Relaxed structures: Cs2ZnCdAs2

In Cs2ZnCdAs2, every Cs atom was replaced by Na, K or Rb. Each began in the structure of Cs2ZnCdAs2, and the atoms and the lattice relaxed within its symmetry.

Cs2ZnCdAs2 (P-4m2), relaxed in SCAN (VASP):
{"group": "P-4m2", "cell": {"a": 4.521, "c": 8.824}, "sites": [["As", "2g", 0, 0.5, 0.8293], ["Cd", "1b", 0.5, 0.5, 0], ["Cs", "2g", 0, 0.5, 0.3467], ["Zn", "1a", 0, 0, 0]]}

Na2ZnCdAs2 (P-4m2), relaxed in PBEsol (VASP):
{"group": "P-4m2", "cell": {"a": 4.256, "c": 7.17}, "sites": [["As", "2g", 0, 0.5, 0.772], ["Cd", "1b", 0.5, 0.5, 0], ["Na", "2g", 0, 0.5, 0.352], ["Zn", "1a", 0, 0, 0]]}

Na2ZnCdAs2 (P-4m2), relaxed in r2SCAN (VASP):
{"group": "P-4m2", "cell": {"a": 4.282, "c": 7.162}, "sites": [["As", "2g", 0, 0.5, 0.7716], ["Cd", "1b", 0.5, 0.5, 0], ["Na", "2g", 0, 0.5, 0.3529], ["Zn", "1a", 0, 0, 0]]}

K2ZnCdAs2 (P-4m2), relaxed in PBEsol (VASP):
{"group": "P-4m2", "cell": {"a": 4.408, "c": 7.837}, "sites": [["As", "2g", 0, 0.5, 0.8005], ["Cd", "1b", 0.5, 0.5, 0], ["K", "2g", 0, 0.5, 0.3459], ["Zn", "1a", 0, 0, 0]]}

K2ZnCdAs2 (P-4m2), relaxed in r2SCAN (VASP):
{"group": "P-4m2", "cell": {"a": 4.454, "c": 7.862}, "sites": [["As", "2g", 0, 0.5, 0.8017], ["Cd", "1b", 0.5, 0.5, 0], ["K", "2g", 0, 0.5, 0.347], ["Zn", "1a", 0, 0, 0]]}

Rb2ZnCdAs2 (P-4m2), relaxed in PBEsol (VASP):
{"group": "P-4m2", "cell": {"a": 4.466, "c": 8.183}, "sites": [["As", "2g", 0, 0.5, 0.8127], ["Cd", "1b", 0.5, 0.5, 0], ["Rb", "2g", 0, 0.5, 0.3456], ["Zn", "1a", 0, 0, 0]]}

Rb2ZnCdAs2 (P-4m2), relaxed in r2SCAN (VASP):
{"group": "P-4m2", "cell": {"a": 4.518, "c": 8.232}, "sites": [["As", "2g", 0, 0.5, 0.8145], ["Cd", "1b", 0.5, 0.5, 0], ["Rb", "2g", 0, 0.5, 0.3474], ["Zn", "1a", 0, 0, 0]]}

Rb2ZnCdAs2 (P-4m2), relaxed in SCAN (VASP):
{"group": "P-4m2", "cell": {"a": 4.484, "c": 8.241}, "sites": [["As", "2g", 0, 0.5, 0.8143], ["Cd", "1b", 0.5, 0.5, 0], ["Rb", "2g", 0, 0.5, 0.3471], ["Zn", "1a", 0, 0, 0]]}

Rb2ZnCdAs2 (P-4m2), held on the lattice of Cs2ZnCdAs2, relaxed in HSE06 (VASP) (doubtful: two programs disagree under PBEsol):
{"group": "P-4m2", "cell": {"a": 4.555, "c": 8.933}, "sites": [["As", "2g", 0, 0.5, 0.8284], ["Cd", "1b", 0.5, 0.5, 0], ["Rb", "2g", 0, 0.5, 0.3246], ["Zn", "1a", 0, 0, 0]]}

Rb2ZnCdAs2 (P-4m2), held on the lattice of Cs2ZnCdAs2, relaxed in PBEsol (VASP) (doubtful: two programs disagree under PBEsol):
{"group": "P-4m2", "cell": {"a": 4.509, "c": 8.615}, "sites": [["As", "2g", 0, 0.5, 0.8226], ["Cd", "1b", 0.5, 0.5, 0], ["Rb", "2g", 0, 0.5, 0.3308], ["Zn", "1a", 0, 0, 0]]}

Rb2ZnCdAs2 (P-4m2), held on the lattice of Cs2ZnCdAs2, relaxed in r2SCAN (VASP) (doubtful: two programs disagree under PBEsol):
{"group": "P-4m2", "cell": {"a": 4.558, "c": 8.791}, "sites": [["As", "2g", 0, 0.5, 0.8263], ["Cd", "1b", 0.5, 0.5, 0], ["Rb", "2g", 0, 0.5, 0.3288], ["Zn", "1a", 0, 0, 0]]}
